Relaxed surfaces of Sr3Ti2O7 (I4/mmm)

Miller indices refer to the conventional cell with roughly a = 3.9 Å, c = 20.4 Å. A slab's termination, or an adsorbate's site, needn't be the most stable one. Unless it was free, the lattice is the bulk crystal's, which may come from another functional.

A (001) slab with H added as an adsorbate (1 H, 14 O, 6 Sr and 4 Ti atoms, net moment 0.3 μB), relaxed in RPBE with the first 14 atoms held:
25
Lattice="3.9726 3.9726 0 -3.9726 3.9726 0 0 0 23.3904" pbc="T T F"
O 0 0 6.464
O 0 3.973 6.464
Sr -1.986 1.986 6.676
Sr 1.986 1.986 6.676
Ti 0 0 8.4
O 0 1.986 8.436
O -1.986 3.973 8.436
Ti 0 3.973 8.4
O 1.986 3.973 8.436
O 0 5.959 8.436
O 0 0 10.445
Sr -1.986 1.986 10.445
Sr 1.986 1.986 10.445
O 0 3.973 10.445
Ti 0 3.973 12.27
Ti 0 0 12.548
O 0 2.03 12.538
O -1.943 3.973 12.538
O 1.943 3.973 12.538
O 0 5.916 12.538
Sr -1.986 1.987 14.265
Sr 1.986 1.987 14.265
O 0 7.944 14.442
O -0.002 3.971 15.009
H 0 3.974 15.983

A (001) slab (14 O, 6 Sr and 4 Ti atoms), relaxed in RPBE with the first 14 atoms held:
24
Lattice="3.9726 3.9726 0 -3.9726 3.9726 0 0 0 23.3904" pbc="T T F"
O 0 0 6.464
O 0 3.973 6.464
Sr -1.986 1.986 6.676
Sr 1.986 1.986 6.676
Ti 0 0 8.4
O 0 1.986 8.436
O -1.986 3.973 8.436
Ti 0 3.973 8.4
O 1.986 3.973 8.436
O 0 5.959 8.436
O 0 0 10.445
Sr -1.986 1.986 10.445
Sr 1.986 1.986 10.445
O 0 3.973 10.445
O 0.002 1.988 12.456
O -1.985 3.974 12.456
Ti -0.003 3.97 12.491
O 1.987 3.974 12.456
Ti 3.969 3.97 12.491
O 0.001 5.96 12.455
Sr 1.981 1.982 14.214
Sr 1.981 5.954 14.214
O -3.966 3.978 14.426
O 0.007 3.979 14.426
